Relaxed structures: Li(110) on N-ended Ta2N(11−21) (ε-Fe2N structure)

The metal film is strained to fit the substrate, and the learned potential PET-MAD placed it. DFT then relaxed the substrate's upper half and the film's two nearest planes, with the rest of the film rigid.

The strained film alone (24 Li atoms), relaxed in r2SCAN+rVV10:
24
Lattice="7.2167 0 0 1.4244 7.0747 0 0 0 27.8371" pbc="T T F"
Li 0.56 0.153 15.019
Li 5.818 2.499 15.024
Li 3.909 4.871 15.049
Li 2.636 2.219 15.201
Li 7.862 4.544 15.152
Li 5.936 6.922 15.175
Li 0.556 2.225 17.39
Li 5.823 4.572 17.402
Li 3.895 6.933 17.4
Li 4.356 2.043 17.506
Li 2.427 4.416 17.487
Li 7.717 6.756 17.459
Li 2.491 2.107 19.849
Li 6.099 2.107 19.849
Li 4.169 4.465 19.849
Li 7.777 4.465 19.849
Li 2.238 6.823 19.849
Li 5.846 6.823 19.849
Li 0.687 2.107 22.305
Li 4.295 2.107 22.305
Li 2.364 4.465 22.305
Li 5.973 4.465 22.305
Li 4.042 6.823 22.305
Li 7.65 6.823 22.305

The substrate's slab alone (12 N and 24 Ta atoms), relaxed in r2SCAN+rVV10:
36
Lattice="7.2167 0 0 1.4244 7.0747 0 0 0 27.8371" pbc="T T F"
N 1.862 1.575 5.519
N 7.181 3.943 5.5
Ta 6.937 1.785 5.663
Ta 5.106 4.09 5.675
Ta 3.019 6.564 5.657
Ta 3.993 1.327 5.938
Ta 2.045 3.654 5.948
Ta 7.42 6.055 5.875
N 3.555 4.91 6.831
Ta 1.729 1.429 7.822
Ta 5.095 6.152 7.803
Ta 7.042 3.779 7.851
N 7.208 5.921 7.96
Ta 5.968 0.986 8.215
Ta 4.059 3.332 8.212
Ta 2.098 5.686 8.199
N 7.47 2.177 9.187
N 3.608 6.893 9.187
Ta 3.658 1.079 10.135
Ta 7.063 5.779 10.135
Ta 1.72 3.397 10.176
N 3.84 3.192 10.396
Ta 0.678 0.546 10.533
Ta 4.054 5.289 10.522
Ta 5.979 2.891 10.59
N 5.6 6.584 11.441
Ta 5.637 0.681 12.46
Ta 3.674 2.985 12.519
Ta 1.761 5.394 12.585
Ta 0.781 2.565 12.671
Ta 6.019 4.878 12.656
Ta 2.652 0.197 12.768
N 0.534 0.436 12.829
N 3.858 5.105 12.854
N 4.121 1.351 13.6
N 7.648 4.281 13.601

The strained film alone (24 Li atoms), relaxed in r2SCAN+rVV10:
24
Lattice="7.2167 0 0 1.4244 7.0747 0 0 0 27.8371" pbc="T T F"
Li 3.174 1.914 15.874
Li 6.782 1.914 15.874
Li 1.243 4.272 15.874
Li 4.851 4.272 15.874
Li 2.921 6.63 15.874
Li 6.529 6.63 15.874
Li 1.372 1.903 18.225
Li 4.98 1.903 18.225
Li 3.05 4.261 18.225
Li 6.658 4.261 18.225
Li 4.727 6.62 18.225
Li 8.336 6.62 18.225
Li 3.177 1.909 20.658
Li 6.785 1.909 20.658
Li 1.246 4.267 20.658
Li 4.855 4.267 20.658
Li 2.924 6.625 20.658
Li 6.532 6.625 20.658
Li 1.373 1.909 23.114
Li 4.981 1.909 23.114
Li 3.05 4.267 23.114
Li 6.659 4.267 23.114
Li 4.728 6.625 23.114
Li 8.336 6.625 23.114
